Relaxed structures: Cmc21 Ge2ON2(110) on Cmcm Ta3N5(110)

2 cells of Ge2ON2(110) on 1 of Ta3N5(110), with [1-10] along [1-10]; the film is strained by +0.5% and +0.1% in the plane and +0.0% along its normal. The learned potential PET-MAD placed the film on the substrate, for up to three pairs of terminations. DFT then relaxed up to 6 Å on each side of the interface, with the rest of the substrate held and the rest of the film rigid, and the same atoms of each slab alone.

The strained slab of Cmc21 Ge2ON2(110) alone (32 Ge, 32 N and 16 O atoms), relaxed in r2SCAN+rVV10:
80
Lattice="5.4743 0 0 0 10.272 0 0 0 32" pbc="T T F"
N 2.521 3.28 7.039
N 2.521 8.416 7.039
O 4.399 0.523 7.486
Ge 2.837 4.915 7.466
O 4.399 5.659 7.486
Ge 2.837 10.051 7.466
N 1.609 0.788 8.285
N 1.609 5.924 8.285
Ge 1.797 2.592 8.527
Ge 1.797 7.728 8.527
Ge 0.044 5.134 8.783
Ge 0.044 10.27 8.783
N 0.172 3.338 9.038
N 0.172 8.475 9.038
O 2.844 2.907 9.945
O 2.844 8.043 9.945
N 4.887 0.767 10.308
Ge 4.533 2.564 10.283
N 4.887 5.902 10.308
Ge 4.533 7.7 10.283
N 4.859 3.333 11.916
Ge 5.186 5.127 11.942
N 4.859 8.469 11.916
Ge 5.186 10.263 11.942
O 1.365 0.4 12.359
O 1.365 5.536 12.359
N 4.076 0.762 13.178
N 4.076 5.898 13.178
Ge 4.252 2.559 13.46
Ge 4.252 7.695 13.46
Ge 2.483 5.12 13.65
Ge 2.483 10.256 13.65
N 2.655 3.328 13.933
N 2.655 8.464 13.933
O 5.348 2.963 14.775
O 5.348 8.099 14.775
N 1.878 0.762 15.193
Ge 1.542 2.554 15.168
N 1.878 5.898 15.193
Ge 1.542 7.689 15.168
N 1.843 3.329 16.803
Ge 2.161 5.127 16.829
N 1.843 8.465 16.803
Ge 2.161 10.263 16.829
O 3.814 0.4 17.245
O 3.814 5.536 17.245
N 1.051 0.762 18.065
N 1.051 5.898 18.065
Ge 1.227 2.559 18.347
Ge 1.227 7.695 18.347
Ge 4.933 5.12 18.537
Ge 4.933 10.256 18.537
N 5.105 3.328 18.82
N 5.105 8.464 18.82
O 2.324 2.963 19.662
O 2.324 8.099 19.662
N 4.327 0.762 20.08
Ge 3.992 2.554 20.055
N 4.327 5.898 20.08
Ge 3.992 7.689 20.055
N 4.312 3.328 21.685
Ge 4.659 5.126 21.707
N 4.312 8.464 21.685
Ge 4.659 10.262 21.707
O 0.871 0.336 22.044
O 0.871 5.471 22.044
N 3.547 0.765 22.951
N 3.547 5.901 22.951
Ge 3.677 2.561 23.212
Ge 3.677 7.697 23.212
Ge 1.923 0.019 23.457
Ge 1.923 5.155 23.457
N 2.108 3.35 23.699
N 2.108 8.486 23.699
Ge 0.891 2.343 24.518
O 4.794 3.067 24.519
Ge 0.891 7.479 24.518
O 4.794 8.203 24.519
N 1.222 0.716 24.953
N 1.222 5.852 24.953
